Relaxed structures: CoSi2 on CdS(10-10)

The contact is strained to fit the semiconductor's face, in one or more orientations, and the learned potential PET-MAD chose the terminations. DFT then relaxed each cell, with the semiconductor's middle held.

A periodic cell with two interfaces (Cd56Co39S58Si70), relaxed in r2SCAN:
223
Lattice="-8.3407 0 0 -4.1703 -13.555 0 -2.2613 -2.4865 37.6005" pbc="T T T"
S -8.341 -12.718 0.602
S -4.17 -12.718 0.602
Cd -8.341 -10.163 0.602
Cd -4.17 -10.163 0.602
S -8.341 -5.94 0.602
S -4.17 -5.94 0.602
Cd -8.341 -3.386 0.602
Cd -4.17 -3.386 0.602
Cd -12.511 -13.552 3.01
Cd -8.341 -13.552 3.01
S -8.341 -9.329 3.01
S -4.17 -9.329 3.01
Cd -8.341 -6.774 3.01
Cd -4.17 -6.774 3.01
S -8.341 -2.551 3.01
S -4.17 -2.551 3.01
S -10.426 -12.718 4.214
S -6.255 -12.718 4.214
Cd -10.426 -10.163 4.214
Cd -6.255 -10.163 4.214
S -6.255 -5.94 4.214
S -2.085 -5.94 4.214
Cd -6.255 -3.386 4.214
Cd -2.085 -3.386 4.214
Cd -10.329 -13.576 6.636
Cd -6.222 -13.6 6.617
S -6.301 -9.393 6.638
S -10.374 -9.329 6.591
Cd -6.282 -6.855 6.566
Cd -10.471 -6.77 6.61
S -6.215 -2.557 6.639
S -2.169 -2.584 6.678
Cd -4.138 -10.288 7.637
S -8.342 -5.877 7.612
S -4.241 -5.898 7.669
S -12.452 -12.814 7.811
Cd -8.346 -3.325 7.818
S -8.254 -12.751 7.917
Cd -8.383 -10.21 7.906
Cd -4.226 -3.378 8.063
S -4.005 -9.416 9.966
Cd -4.214 -6.897 9.99
Cd -8.491 -6.663 9.991
S -8.281 -2.528 10.241
Cd -12.279 -13.56 10.267
Cd -8.053 -13.594 10.345
S -8.481 -9.184 10.325
S -4.473 -2.525 10.539
S -2.209 -5.595 10.814
Cd -6.183 -9.737 11.196
S -6.37 -6.129 11.218
S -10.167 -12.539 11.286
Cd -2.12 -3.083 11.408
S -5.944 -12.872 11.665
Cd -10.471 -9.913 11.809
Cd -6.991 -3.698 12.172
S -3.884 -7.456 12.79
Co -4.647 -2.945 12.899
Co -8.267 -8.671 12.969
Co -2.378 -5.851 13.072
Co -5.71 -11.234 13.16
Si -6.729 -7.061 13.257
Si -9.938 -12.522 13.488
Si -4.188 -9.681 13.595
Si -3.228 -1.513 13.623
Si -9.132 -4.41 13.66
Co -5.712 -13.562 13.85
Si -9.031 -6.839 14.183
Si -5.684 -1.346 14.193
Si -12.317 -12.131 14.302
Si -6.596 -9.443 14.256
Si -3.217 -4.069 14.267
Co -10.688 -10.628 14.444
Co -1.488 -2.514 14.536
Co -4.992 -7.833 14.623
Co -7.308 -5.29 14.553
Co -8.243 -13.344 14.675
Si -5.64 -3.76 14.938
Si -8.123 -1.073 14.906
Si -9.043 -9.2 15.026
Si -6.612 -11.835 15.129
Si -3.195 -6.45 15.121
Si -11.56 -8.908 15.837
Si -8.172 -3.517 15.848
Si -6.567 -14.357 15.929
Si -9.065 -11.589 15.874
Si -5.693 -6.139 15.939
Co -4.857 -12.91 16.21
Co -9.853 -7.47 16.241
Co -6.53 -2.02 16.197
Co -7.396 -10.116 16.318
Co -4.015 -4.691 16.293
Si -11.518 -11.372 16.609
Si -8.178 -5.964 16.614
Si -2.317 -3.23 16.616
Si -9.044 -14.08 16.666
Si -5.703 -8.637 16.656
Si -11.533 -13.846 17.497
Si -5.692 -11.143 17.482
Si -8.206 -8.389 17.535
Si -10.696 -5.712 17.497
Si -4.881 -2.974 17.48
Co -4.01 -9.649 17.822
Co -9.016 -4.209 17.832
Co -9.88 -12.327 17.869
Co -6.519 -6.91 17.897
Co -3.191 -1.509 17.883
Si -5.649 -13.585 18.299
Si -8.176 -10.862 18.337
Si -10.676 -8.155 18.297
Si -4.827 -5.425 18.317
Si -7.342 -2.715 18.267
Si -8.186 -13.309 19.099
Si -10.689 -10.601 19.12
Si -4.828 -7.911 19.074
Si -7.363 -5.162 19.076
Si -9.84 -2.472 19.085
Co -6.475 -11.851 19.529
Co -3.16 -6.421 19.546
Co -5.686 -3.671 19.524
Co -12.329 -14.544 19.552
Co -9.011 -9.119 19.565
Si -10.645 -13.051 19.914
Si -4.79 -10.365 19.876
Si -7.307 -7.654 19.904
Si -9.845 -4.904 19.872
Si -3.994 -2.208 19.912
Si -4.015 -4.666 20.739
Si -4.824 -12.812 20.8
Si -7.313 -10.101 20.752
Si -9.862 -7.406 20.796
Si -6.514 -1.952 20.803
Co -8.969 -14.027 21.136
Co -5.59 -8.638 21.123
Co -8.195 -5.892 21.078
Co -2.322 -3.161 21.113
Co -11.472 -11.315 21.16
Si -3.937 -7.148 21.549
Si -6.539 -4.397 21.506
Si -7.296 -12.565 21.556
Si -9.771 -9.849 21.588
Si -9.001 -1.692 21.561
Si -6.506 -6.869 22.166
Si -7.308 -15.003 22.416
Si -9.735 -12.251 22.393
Si -3.948 -9.582 22.4
Si -9.027 -4.172 22.359
Co -8.036 -10.773 22.818
Co -4.883 -5.404 22.755
Co -5.636 -13.498 22.927
Co -10.625 -8.157 22.934
Co -7.358 -2.688 22.882
Si -8.955 -6.574 23.103
Si -3.135 -3.907 23.085
Si -9.751 -14.703 23.15
Si -12.228 -12.004 23.158
Si -6.369 -9.234 23.182
Si -12.147 -14.365 23.842
Si -3.157 -6.373 23.837
Si -5.586 -3.602 23.758
Si -6.307 -11.629 23.94
Si -8.726 -8.926 23.866
Co -7.097 -7.349 24.289
Co -10.533 -12.956 24.402
Co -9.933 -4.931 24.361
Co -4.019 -2.288 24.421
S -5.188 -6.227 24.831
Cd -6.3 -14.345 25.358
Cd -11.111 -8.999 25.374
Cd -7.957 -3.176 25.382
S -8.215 -5.779 25.564
S -9.14 -14.261 25.753
S -2.753 -3.663 25.86
S -10.798 -11.45 26.069
S -6.235 -11.535 26.198
Cd -6.367 -8.855 26.277
Cd -8.595 -12.026 27.127
Cd -4.029 -5.495 27.095
S -12.876 -15.111 27.282
Cd -12.443 -12.648 27.44
S -4.151 -8.106 27.41
S -8.631 -8.928 27.528
Cd -8.691 -6.51 27.858
Cd -8.63 -2.522 29.572
S -8.508 -12.003 29.737
Cd -4.247 -9.215 29.673
S -4.395 -5.018 29.662
S -12.677 -11.771 29.808
S -8.567 -5.066 29.846
Cd -8.469 -9.454 29.958
Cd -4.415 -2.581 30.182
S -10.754 -15.227 30.942
S -6.429 -15.211 30.97
Cd -10.607 -12.652 30.986
Cd -6.41 -12.636 30.981
S -6.355 -8.46 30.975
S -10.564 -8.427 31.014
Cd -10.702 -5.892 31.002
Cd -6.43 -5.924 30.992
S -10.602 -11.815 33.387
S -6.432 -11.815 33.387
Cd -10.602 -9.261 33.387
Cd -6.432 -9.261 33.387
S -10.602 -5.038 33.387
S -6.432 -5.038 33.387
Cd -6.432 -2.483 33.387
Cd -2.261 -2.483 33.387
S -12.687 -15.204 34.591
S -8.517 -15.204 34.591
Cd -12.687 -12.65 34.591
Cd -8.517 -12.65 34.591
S -8.517 -8.427 34.591
S -4.346 -8.427 34.591
Cd -8.517 -5.872 34.591
Cd -4.346 -5.872 34.591
S -12.687 -11.815 36.999
S -8.517 -11.815 36.999
Cd -8.517 -9.261 36.999
Cd -4.346 -9.261 36.999
S -8.517 -5.038 36.999
S -4.346 -5.038 36.999
Cd -8.517 -2.483 36.999
Cd -4.346 -2.483 36.999

A periodic cell with two interfaces (Cd24Co25S28Si40), relaxed in r2SCAN:
117
Lattice="4.1703 6.7775 0 -4.1703 6.7775 0 -0.4497 2.35 37.1659" pbc="T T T"
S 0 0.837 0.602
Cd 0 3.392 0.602
S 0 7.615 0.602
Cd 0 10.169 0.602
S 0 4.226 3.01
Cd 0 6.781 3.01
S 0 11.004 3.01
Cd 0 13.558 3.01
S -2.085 7.615 4.214
S 2.085 7.615 4.214
Cd -2.085 10.169 4.214
Cd 2.085 10.169 4.214
S 2.049 4.189 6.611
Cd 2.01 6.736 6.555
Cd -2.116 6.77 6.629
S -1.973 4.22 6.676
S -0.019 7.757 7.698
Cd 0.032 10.26 7.689
S -0.087 0.653 7.846
Cd 0.019 3.229 8.006
S 0.891 4.745 9.867
Cd 3.148 6.27 9.976
Cd 0.238 7.196 10.17
S 0.114 10.752 10.676
S -1.072 2.406 10.822
S -2.235 7.475 10.803
Co 0.097 4.121 11.828
Co -3.132 5.678 11.809
Co -1.029 9.143 11.785
Co 2.146 7.675 12.004
Si 1.115 5.821 13.006
Si -0.863 2.508 13.104
Si -2.089 7.42 13.068
Si 0.018 10.805 13.09
Si -1.54 4.882 13.232
Si -2.565 10.008 13.239
Si -0.518 13.34 13.242
Si 0.419 8.247 13.262
Co 1.579 9.892 14.443
Co -0.555 6.563 14.488
Co -3.602 8.259 14.473
Co -1.545 11.662 14.49
Si -1.558 4.845 15.736
Si 0.525 8.248 15.755
Si -2.583 9.965 15.751
Si -0.494 13.346 15.751
Si 1.051 5.731 15.921
Si 3.157 9.107 15.94
Si 0.034 10.8 15.923
Si -2.072 7.416 15.965
Co 0.015 4.028 17.186
Co 2.106 7.417 17.188
Co -1.023 9.118 17.191
Co 1.067 12.489 17.186
Si -2.071 7.421 18.448
Si 0.017 10.805 18.449
Si 1.059 5.72 18.461
Si 3.154 9.111 18.459
Si -1.546 4.876 18.623
Si 0.545 8.266 18.62
Si -2.588 9.963 18.624
Si -0.495 13.344 18.616
Co -0.512 6.591 19.89
Co -3.613 8.267 19.893
Co 1.576 9.951 19.889
Co -1.534 11.645 19.898
Si -1.575 4.893 21.116
Si -0.473 13.338 21.123
Si 0.556 8.264 21.155
Si -2.577 9.958 21.167
Si 1.06 5.728 21.311
Si -2.068 7.416 21.349
Si 3.138 9.105 21.32
Si 0.013 10.784 21.352
Co -0.05 4.06 22.538
Co 2.162 7.386 22.599
Co -1.009 9.084 22.63
Co 1.054 12.477 22.609
Si 1.033 5.714 23.838
Si -2.119 7.368 23.848
Si 0.722 8.361 23.944
Si 3.189 9.143 23.858
Si -2.698 10.024 23.877
Si 0.099 10.831 23.899
Si -0.463 13.379 24.035
Si -1.496 4.93 24.122
Co -0.433 6.758 25.159
Co -1.11 9.195 25.165
Co -1.539 11.688 25.224
Co -3.544 8.296 25.288
Co 1.668 9.94 25.294
S -0.667 13.453 26.321
S 0.499 8.258 26.389
S -2.468 9.747 26.814
Cd -2.43 6.216 27.021
Cd 0.558 5.291 27.136
S 2.467 10.582 27.271
Cd 1.671 9.04 29.2
S 1.53 6.448 29.287
Cd -2.442 9.233 29.415
S -2.559 6.715 29.506
S -0.322 9.986 30.535
Cd -0.515 12.531 30.521
S -0.438 3.147 30.552
Cd -0.513 5.689 30.6
Cd -0.45 2.353 32.952
S -0.45 6.576 32.952
Cd -0.45 9.131 32.952
S -0.45 13.354 32.952
Cd -2.535 5.742 34.156
Cd 1.636 5.742 34.156
S -2.535 9.965 34.156
S 1.636 9.965 34.156
S -2.535 6.576 36.564
S 1.636 6.576 36.564
Cd -2.535 9.131 36.564
Cd 1.636 9.131 36.564
